Relaxed surfaces of Ti2CN (I41/amd)

Miller indices refer to the conventional cell with roughly a = 4.3 Å, c = 8.6 Å. A slab's termination, or an adsorbate's site, needn't be the most stable one. Unless it was free, the lattice is the bulk crystal's, which may come from another functional.

A (001) slab (4 C, 4 N and 8 Ti atoms), relaxed in r2SCAN:
16
Lattice="4.271 0 0 0 4.271 0 0 0 21.1858" pbc="T T F"
C 2.135 3.203 7.322
N 0 1.068 7.404
Ti 2.135 1.068 7.473
Ti 0 3.203 7.502
Ti 0 1.068 9.548
C 2.135 1.068 9.491
N 0 3.203 9.491
Ti 2.135 3.203 9.562
Ti 2.135 1.068 11.638
Ti 0 3.203 11.624
C 0 1.068 11.695
N 2.135 3.203 11.694
Ti 0 1.068 13.713
Ti 2.135 3.203 13.683
N 2.135 1.068 13.782
C 0 3.203 13.863

A (001) slab with H added as an adsorbate (8 C, 1 H, 8 N and 16 Ti atoms), relaxed in r2SCAN with the first 16 atoms held:
33
Lattice="4.271 4.271 0 -4.271 4.271 0 0 0 21.1858" pbc="T T F"
C -2.135 3.203 6.072
C 2.135 3.203 6.072
N 0 1.068 6.154
Ti -2.135 5.339 6.223
N 0 5.339 6.154
Ti 2.135 5.339 6.223
Ti 0 3.203 6.252
Ti 0 7.474 6.252
N 0 3.203 8.241
C -2.135 5.339 8.241
C 2.135 5.339 8.241
N 0 7.474 8.241
Ti 0 1.068 8.298
Ti -2.135 3.203 8.312
Ti 2.135 3.203 8.312
Ti 0 5.339 8.298
Ti 0.001 3.201 10.349
Ti 0 7.473 10.348
C 0 1.071 10.445
N -2.135 3.204 10.44
N 2.135 3.204 10.44
Ti -2.134 5.339 10.384
C 0 5.335 10.449
Ti 2.133 5.341 10.383
Ti -0.002 1.038 12.441
Ti -2.179 3.211 12.411
Ti 2.18 3.212 12.408
N -2.139 5.348 12.528
N 2.135 5.347 12.529
Ti -0.001 5.373 12.451
C -0.002 7.482 12.639
C -0.003 3.215 12.74
H 0.09 2.945 13.824
